Relaxed structures: amorphous Al57Y33Hf10 oxynitride with 22% N

A learned potential made each cell by melting and quenching, and DFT then relaxed it at 0 K.

A cell of the glass, with its volume free (Al25Hf4N13O47Y14), relaxed in r2SCAN+rVV10:
103
Lattice="10.9706 0 0 0 10.9706 0 0 0 10.9706" pbc="T T T"
O 6.65 10.732 0.001
O 9.577 8 0.119
Y 9.365 2.465 0.289
O 3.39 7.101 0.455
Al 2.321 10.218 0.526
O 4.022 9.818 0.638
O 9.339 4.712 0.788
Al 0.069 8.105 0.988
O 3.901 4.046 1.105
Y 2.312 2.212 1.213
Hf 2.464 5.554 1.302
Y 5.079 8.026 1.418
Al 6.46 0.57 1.524
O 0.544 6.481 1.456
O 4.885 1.481 1.631
O 7.485 1.991 1.793
Al 10.57 5.029 1.966
N 1.949 0.118 2.093
O 1.082 4.012 2.054
Y 5.701 3.628 2.341
O 10.062 2.031 2.433
O 10.945 8.963 2.498
O 6.217 10.187 2.614
N 5.701 6.071 2.876
Y 4.04 10.788 2.995
Al 8.55 2.616 3.13
O 7.736 4.167 3.133
O 2.729 6.237 3.194
O 8.376 7.236 3.437
Y 0.263 0.39 3.481
O 2.675 2.789 3.532
Al 7.367 5.81 3.62
Y 1.871 8.28 3.585
N 4.199 8.505 3.568
O 10.302 4.828 3.684
Al 9.72 8.342 3.722
O 8.879 9.887 3.728
Al 1.041 3.59 3.906
Al 4.297 6.638 3.923
Y 6.607 8.864 4.353
O 8.234 1.735 4.574
O 5.323 3.461 4.587
Al 3.785 2.508 4.835
O 0.467 2.208 4.913
N 0.073 7.696 4.864
Al 8.711 0.089 4.97
N 4.501 0.847 5.033
Al 10.792 5.895 5.015
O 1.974 10.096 4.975
O 1.317 4.884 5.104
O 7.074 5.659 5.426
O 10.316 10.917 5.632
N 4.154 6.013 5.742
O 7.215 10.675 5.702
Al 5.574 4.776 5.829
Y 6.49 1.792 5.986
O 7.856 8.18 6.191
Hf 3.649 10.325 6.196
Al 2.602 5.043 6.284
N 5.185 8.949 6.257
O 3.318 3.341 6.363
O 9.717 5.876 6.496
Y 0.566 9.216 6.627
Al 8.031 6.517 6.67
Hf 10.869 1.596 6.837
Al 4.177 7.554 6.846
O 6.099 3.734 7.166
O 2.67 8.517 7.19
O 8.997 1.926 7.31
Hf 6.839 9.605 7.409
O 3.553 0.633 7.721
N 1.644 5.675 7.68
Al 10.887 6.234 7.795
Al 3.175 2.377 7.889
N 0.403 0.032 8.145
O 6.61 0.758 8.056
N 1.336 2.648 8.186
O 7.406 6.23 8.328
O 0.046 7.885 8.369
O 4.442 6.898 8.473
Al 8.106 1.433 8.758
N 8.184 9.127 8.837
Al 6.056 3.511 8.919
Al 1.14 4.347 8.955
O 5.493 9.418 9.007
O 10.45 5.163 9.153
N 4.369 2.744 9.273
Al 5.932 6.563 9.289
Y 2.384 7.246 9.297
Al 1.088 1.246 9.402
O 7.547 2.891 9.623
Y 10.077 9.701 9.582
Y 4.718 0.362 9.76
O 9.173 0.748 9.964
O 5.611 4.954 9.968
Al 6.912 9.231 10.093
N 2.275 4.945 10.248
Y 8.81 6.208 10.235
O 2.486 0.585 10.323
Al 3.962 4.221 10.269
O 6.581 7.531 10.675
O 0.505 2.173 10.811
O 1.212 8.951 10.897

A cell of the glass, with its volume free (Al23Hf4N13O44Y14), relaxed in r2SCAN+rVV10:
98
Lattice="10.6942 0 0 0 10.6942 0 0 0 10.6942" pbc="T T T"
O 4.095 0.028 0.048
O 7.201 0.552 0.347
N 9.627 9.396 0.342
Al 5.749 10.293 0.615
N 10.64 2.185 0.678
Y 4.776 4.246 0.74
O 2.954 2.748 0.786
Hf 0.104 0.143 1.307
Y 2.021 6.622 1.276
N 7.864 6.521 1.449
O 6.956 3.292 1.641
Al 3.481 10.063 1.612
Hf 9.3 7.968 1.824
Y 5.381 7.552 1.869
N 3.079 8.356 2.122
O 2.156 0.442 2.152
Al 2.642 2.141 2.432
Al 7.659 4.851 2.355
O 3.013 5.066 2.389
N 5.212 10.327 2.353
Al 10.18 2.773 2.483
O 5.806 5.288 2.607
O 0.104 6.832 2.739
O 0.041 9.499 2.911
N 9.428 1.12 2.97
Y 6.994 1.331 2.976
N 9.288 4.255 3.02
N 8.063 9.022 3.083
O 1.169 2.732 3.311
O 4.054 2.708 3.388
Al 9.291 10.155 3.741
Al 5.129 4.153 3.774
Al 9.907 5.732 3.903
Y 1.847 8.803 3.999
O 5.632 7.963 4.091
Al 5.184 9.791 4.085
Al 7.433 7.92 4.342
O 6.482 3.218 4.401
Y 2.267 4.45 4.358
O 8.372 6.469 4.54
N 6.253 0.319 4.936
O 3.647 9.909 4.918
O 4.287 4.971 5.041
O 0.523 5.538 5.113
Y 0.165 1.573 5.412
O 9.104 10.22 5.51
O 2.615 7.43 5.672
O 1.089 10.152 5.674
Y 4.605 1.757 5.752
O 2.504 2.685 5.896
Al 7.311 3.361 5.947
O 8.591 2.144 5.981
Y 4.787 6.874 5.968
O 10.319 7.864 6.006
O 7.168 8.407 6.083
Al 7.353 10.207 6.101
O 0.198 3.35 6.738
O 8.168 4.721 6.688
Hf 1.077 6.718 6.749
Al 10.362 9.548 6.735
O 5.926 3.077 7.034
Y 8.489 6.916 7.032
Y 2.948 9.572 7.032
Al 1.827 3.344 7.387
O 3.966 0.689 7.502
Al 8.782 1.332 7.537
Al 9.53 4.042 7.538
N 10.419 0.559 7.571
O 2.208 5.14 7.61
O 5.617 5.775 7.647
O 4.507 8.206 7.732
O 7.526 0.118 7.765
O 10.27 5.666 8.04
O 1.361 8.291 8.107
O 9.568 8.764 8.253
Al 5.696 4.147 8.493
O 8.878 2.75 8.566
N 1.801 2.358 8.938
Al 0.696 0.967 8.97
O 3.992 3.955 9.104
O 7.61 7.192 9.073
Hf 5.325 7.2 9.249
Al 2.873 5.271 9.259
Y 4.036 1.672 9.377
Al 0.181 8.761 9.548
Y 7.891 9.451 9.583
O 5.985 2.744 9.721
Al 10.527 5.63 9.807
O 6.237 5.238 10.042
O 1.091 10.331 10.038
O 9.051 4.834 10.229
O 1.354 4.792 10.253
Al 7.766 6.025 10.41
N 3.778 6.371 10.401
O 0.28 7.183 10.451
Y 7.996 2.581 10.55
Al 1.402 3.018 10.601
N 5.978 8.611 10.63

A cell of the glass, with its volume free (Al23Hf4N12O44Y13), relaxed in r2SCAN+rVV10:
96
Lattice="10.5664 0 0 0 10.5664 0 0 0 10.5664" pbc="T T T"
O -0.001 9.864 0.264
Y 2.823 2.631 0.412
O 4.856 3.878 0.447
O 1.251 4.247 0.355
O 4.813 1.235 0.61
Al 5.954 2.536 0.797
Hf 4.791 9.787 0.843
N 2.923 9.04 0.858
Al 8.794 9.708 0.935
O 5.845 8.006 0.997
Hf 8.334 6.233 1.147
Al 1.438 10.001 1.318
O 1.55 1.165 1.39
O 10.468 6.629 1.353
N 8.736 4.199 1.478
Al 1.08 5.364 1.697
O 2.656 6.258 1.878
N 8.606 8.242 2.244
N 8.646 0.413 2.274
Y 10.262 2.21 2.303
O 6.55 2.519 2.412
Y 4.596 4.923 2.448
O 3.063 3.476 2.487
O 6.835 5.993 2.484
Al 10.376 7.797 2.704
Al 6.13 7.723 2.848
O 1.16 9.022 2.833
Hf 3.167 7.999 2.87
N 4.839 9.283 2.92
O 0.524 4.302 2.953
Hf 7.705 4.125 3.328
Al 7.54 1.363 3.358
O 4.71 6.78 3.632
Al 8.356 9.59 3.58
Al 1.878 3.634 3.775
O 1.27 2.028 4.068
O 0.339 6.845 4.099
N 8.651 2.57 4.271
O 5.788 4.117 4.293
Al 5.053 10.44 4.26
O 4.15 1.34 4.428
N 6.896 0.082 4.551
O 7.008 7.955 4.634
O 2.605 8.01 4.842
N 9.706 9.406 4.805
O 8.194 5.371 4.851
Al 2.479 1.269 5.033
O 2.302 4.678 5.115
Al 0.98 9.091 5.061
Al 1.487 6.358 5.467
Y 9.15 7.279 5.482
Y 6.059 5.848 5.603
O 1.868 10.408 5.758
O 4.658 9.677 5.894
Y 5.494 2.447 5.977
Al 6.373 9.06 5.967
Y 9.157 0.681 6.096
Y 9.069 3.812 6.308
O 0.718 7.936 6.399
O 2.866 2.147 6.515
O 0.05 5.591 6.546
Al 3.686 7.99 6.477
O 2.9 6.375 6.713
Al 3.029 4.602 6.841
O 10.531 2.301 6.863
O 4.793 4.376 6.874
O 5.507 7.617 6.852
O 7.586 2.081 6.972
O 7.477 9.662 7.218
O 7.385 5.033 7.37
Al 1.51 2.424 7.637
Al 0.219 6.978 7.725
Y 3.46 0.153 7.831
N 9.025 7.413 7.936
O 5.062 1.646 7.979
O 2.955 8.655 7.952
O 9.858 10.484 8.166
N 2.142 3.966 8.324
Al 8.761 9.144 8.451
Al 8.429 5.803 8.569
Y 6.856 0.828 8.757
O 1.697 1.171 8.978
Y 5.654 4.574 9.006
O 9.593 4.462 9.059
O 0.978 6.493 9.192
Al 0.844 4.727 9.289
Y 6.247 7.882 9.293
O 5.022 9.748 9.348
O 4.597 6.382 9.374
Al 0.065 0.649 9.587
Y 2.85 7.461 9.734
O 7.124 2.745 10.028
N 7.364 5.96 9.987
N 7.837 9.549 9.969
O 9.825 1.993 10.388
Al 8.787 3.407 10.373

A cell of the glass, with its volume free (Al23Hf5N13O46Y14), relaxed in r2SCAN+rVV10:
101
Lattice="10.6465 0 0 0 10.6465 0 0 0 10.6465" pbc="T T T"
Y 4.57 6.351 0.142
Y 9.834 8.711 0.338
Hf 2.304 10.402 0.338
N 7.093 10.374 0.384
O 8.544 2.127 0.49
Al 3.448 2.933 0.465
N 4.209 9.864 0.481
O 0.807 7.326 0.849
Al 5.433 0.525 0.901
O 6.347 4.173 1.106
Y 0.009 2.045 1.157
O 2.499 1.698 1.36
O 3.652 4.347 1.499
N 0.511 4.302 1.617
O 3.311 7.532 1.605
O 0.573 10.39 1.648
Y 7.568 6.313 1.682
Hf 1.886 5.918 1.883
Al 4.188 8.972 2.139
Al 7.382 9.62 2.135
Y 7.496 2.593 2.259
N 8.635 8.29 2.327
Al 5.147 4.488 2.399
N 5.219 1.556 2.478
O 5.442 6.233 2.553
Al 3.432 1.365 2.965
N 5.786 9.35 2.989
O 9.586 2.528 3.108
Al 10.106 4.327 3.145
O 7.744 0.4 3.181
O 8.333 4.757 3.172
N 2.969 10.156 3.159
Al 1.12 10.188 3.328
O 0.053 6.355 3.36
Al 9.691 7.819 3.74
O 2.736 5.846 3.842
Al 5.963 0.517 3.897
O 5.181 4.252 4.123
O 0.502 8.766 4.154
O 2.954 2.244 4.398
O 0.45 0.683 4.466
Al 4.531 6.098 4.507
O 0.423 4.321 4.679
Al 1.192 5.876 4.662
Al 3.672 9.535 4.754
Y 8.968 0.973 4.882
O 4.26 7.861 4.929
N 6.699 1.945 5.118
Y 6.563 8.35 5.108
Y 7.457 4.197 5.237
O 6.279 6.206 5.298
O 8.877 7.986 5.32
N 5.109 10.391 5.522
Y 1.052 2.478 5.577
Y 4.37 3.153 5.861
Al 0.868 8.707 5.89
O 2.424 9.44 6.044
O 9.169 2.834 6.091
O 0.886 6.886 6.073
O 3.989 5.517 6.322
O 7.903 10.097 6.38
Hf 6.365 0.771 6.78
O 6.341 4.265 7.033
O 2.49 3.11 7.115
Al 5.632 5.929 7.111
Al 8.822 8.667 7.144
O 10.549 9.333 7.228
Al 10.529 6.178 7.386
Y 4.045 8.673 7.393
N 6.053 7.738 7.537
O 0.382 1.428 7.559
O 0.194 4.468 7.557
O 5.011 2.059 7.74
O 8.961 6.884 7.699
Hf 9.412 3.001 8.107
Y 2.783 5.139 8.239
O 7.751 1.616 8.521
O 5.216 10.279 8.454
Al 0.55 10.499 8.54
Al 1.671 2.341 8.601
O 0.876 6.616 8.727
Al 4.201 1.026 8.933
O 4.904 5.206 8.874
O 8.363 9.044 8.904
N 8.379 4.488 9.047
N 2.388 0.678 9.117
O 3.406 7.559 9.113
Y 6.335 3.525 9.198
Al 8.063 6.323 9.226
Hf 6.476 8.833 9.407
O 0.21 2.857 9.649
O 2.769 3.358 9.594
O 1.186 9.134 9.751
O 9.989 0.222 9.867
Al 8.297 0.754 10.027
Al 1.822 7.449 9.956
Y 10.631 5.046 10.228
N 6.633 7.069 10.325
O 4.858 1.902 10.408
O 2.343 5.733 10.494
O 9.128 6.58 10.638

A cell of the glass, with its volume free (Al25Hf4N13O47Y14), relaxed in r2SCAN+rVV10:
103
Lattice="10.8415 0 0 0 10.8415 0 0 0 10.8415" pbc="T T T"
Hf 4.809 7.331 0.13
O 5.711 3.081 0.181
O 0.012 2.237 0.309
Hf 6.901 10.116 0.272
O 7.762 1.416 0.395
O 2.624 0.656 0.616
Y 9.246 3.767 0.731
O 1.252 5.845 0.666
Al 6.288 4.795 0.798
O 4.556 5.282 0.865
O 2.842 3.201 1.054
Al 1.513 1.99 1.218
O 6.647 6.633 1.152
O 5.222 10.512 1.321
O 9.484 7.615 1.47
O 1.011 8.643 1.5
Y 4.636 1.727 1.63
Al 0.308 6.799 1.791
O 3.99 7.76 2.016
O 8.176 10.266 2.024
Al 7.852 1.145 2.148
O 7.418 4.43 2.127
Y 2.894 5.157 2.313
O 9.85 5.359 2.309
Hf 7.997 6.533 2.648
Y 3.089 9.745 2.565
O 9.112 2.175 2.716
Y 10.152 9.528 2.701
N 1.183 1.616 2.957
O 6.462 1.798 2.969
N 1.231 6.361 3.331
O 6.552 7.949 3.33
Al 4.849 7.479 3.542
O 3.832 0.922 3.633
Al 10.507 2.069 3.786
Al 10.684 5.301 3.901
O 4.531 5.793 3.876
O 1.275 9.637 4.023
O 3.099 3.623 4.109
O 9.091 8.206 4.068
Al 2.485 1.982 4.161
Y 7.747 3.531 4.178
O 7.923 5.655 4.423
Al 7.525 8.901 4.416
N 10.33 3.65 4.63
N 3.996 8.695 4.645
O 7.527 10.612 4.721
O 10.222 0.494 4.786
Y 5.669 1.099 4.911
Al 4.406 4.45 5.014
Y 1.637 7.661 5.069
N 5.768 3.256 5.33
Al 0.929 10.663 5.432
O 10.616 6.112 5.587
Al 8.765 0.387 5.829
O 1.926 1.3 5.82
O 8.195 2.041 5.976
O 6.868 8.312 5.96
Al 5.13 8.875 6.038
Al 10.75 4.442 6.192
Y 8.402 6.483 6.381
O 1.502 3.956 6.722
O 0.95 9.385 6.684
N 4.237 4.959 6.835
O 5.446 10.56 6.75
O 2.18 6.9 6.988
Al 5.743 3.764 7.119
O 9.363 4.399 7.249
Al 1.485 2.28 7.349
Al 9.053 2.611 7.395
Al 2.534 5.258 7.369
O 4.869 7.961 7.521
N 9.039 10.519 7.458
O 10.653 1.948 7.639
N 6.875 5.25 7.651
Al 5.279 6.212 7.797
Y 7.191 9.319 8.091
Al 5.004 0.712 8.22
N 8.85 7.713 8.158
Y 2.81 8.591 8.22
Hf 10.314 9.129 8.207
N 5.314 2.51 8.403
O 3.592 10.648 8.687
Al 8.291 4.614 8.815
O 2.319 2.12 8.884
O 2.024 5.034 9.033
N 8.333 2.738 9.054
O 6.358 0.336 9.385
O 4.568 6.076 9.387
O 0.607 7.605 9.492
N 0.856 10.241 9.564
Al 2.316 0.523 9.682
Y 9.744 0.924 9.713
Al 6.706 2.177 9.736
O 9.889 5.245 9.827
Al 0.717 5.839 9.844
Y 3.774 3.893 9.862
N 6.381 8.424 10.148
O 8.821 9.71 10.086
Y 8.407 7.261 10.313
O 7.566 4.983 10.407
O 3.072 8.384 10.384
Al 1.34 8.792 10.633

A cell of the glass, with its volume free (Al23Hf4N13O44Y14), relaxed in r2SCAN+rVV10:
98
Lattice="10.7461 0 0 0 10.7461 0 0 0 10.7461" pbc="T T T"
N 5.541 6.857 0.082
Al 2.362 1.583 0.246
O 4.213 1.76 0.188
Al 1.452 4.754 0.273
O 10.026 9.007 0.815
Al 6.849 8.005 0.929
O 2.044 3.168 0.971
Y 8.96 4.977 1.004
O 3.744 8.424 1.193
Y 1.424 9.031 1.308
Al 5.993 5.652 1.401
O 2.472 0.296 1.536
O 9.816 2.477 1.47
N 6.375 3.873 1.485
Y 4.723 10.625 1.468
Y 9.43 0.257 1.593
N 0.392 5.2 1.671
N 7.555 6.595 1.945
O 6.558 9.412 1.994
Y 4.114 3.385 2.253
O 4.491 5.717 2.466
Al 3.682 7.313 2.547
O 5.34 1.53 2.754
Y 0.619 3.216 2.861
O 1.948 7.46 2.852
O 0.449 10.503 3.137
O 8.077 0.65 3.167
Al 0.968 6.036 3.164
Y 7.257 2.724 3.305
Al 2.147 0.459 3.472
O 2.581 2.16 3.494
Al 7.263 9.889 3.621
O 8.719 4.321 3.683
O 3.596 10.214 3.72
O 2.038 4.794 3.901
Hf 8.287 6.623 3.855
O 4.647 7.597 3.978
O 8.325 8.597 4.145
N 10.336 6.126 4.364
N 4.801 3.841 4.505
Al 5.027 5.863 4.509
Al 4.572 9.138 4.731
O 5.961 10.164 4.753
Y 4.739 1.46 4.871
Al 0.042 10.323 4.891
O 10.515 2.792 5.062
N 6.751 6.087 5.129
Al 3.132 4.316 5.211
Al 9.722 4.418 5.286
N 1.573 0.495 5.403
O 6.731 2.189 5.523
O 9.261 0.038 5.621
O 0.121 8.9 5.881
Al 1.036 2.121 6.117
Hf 0.174 6.922 6.14
O 3.549 8.804 6.131
N 3.944 5.719 6.181
O 2.37 3.242 6.413
O 8.438 4.02 6.537
Al 2.653 10.276 6.516
Y 8.563 1.775 6.622
Y 6.126 4.202 6.559
Al 7.252 6.999 6.621
O 0.116 4.907 6.796
N 9.072 7.095 6.842
O 4.022 0.612 6.884
Hf 8.915 9.23 6.985
Al 3.524 7.272 7.089
O 6.961 8.639 7.127
N 1.748 7.044 7.582
O 0.115 1.705 7.691
Y 1.976 4.818 8.05
O 8.218 0.149 8.087
O 6.78 6.044 8.057
O 1.853 10.009 8.066
O 5.5 2.862 8.367
Y 9.138 5.267 8.375
O 4.421 7.621 8.623
Al 1.217 8.42 8.641
Al 1.13 0.694 8.732
Hf 4.419 1.297 8.71
O 10.219 8.882 8.721
O 2.491 1.758 9.122
Al 6.181 7.374 9.139
O 0.507 4.2 9.592
Al 7.375 10.392 9.564
O 5.677 0.102 9.687
N 8.322 3.763 9.788
Y 9.93 2.397 9.985
N 7.513 8.602 10.001
O 9.452 6.47 10.169
O 2.029 8.21 10.155
Al 9.331 8.194 10.159
O 2.808 5.615 10.258
Al 3.676 7.253 10.312
O 0.683 0.697 10.442
Y 6.6 2.656 10.429
O 8.106 0.877 10.658
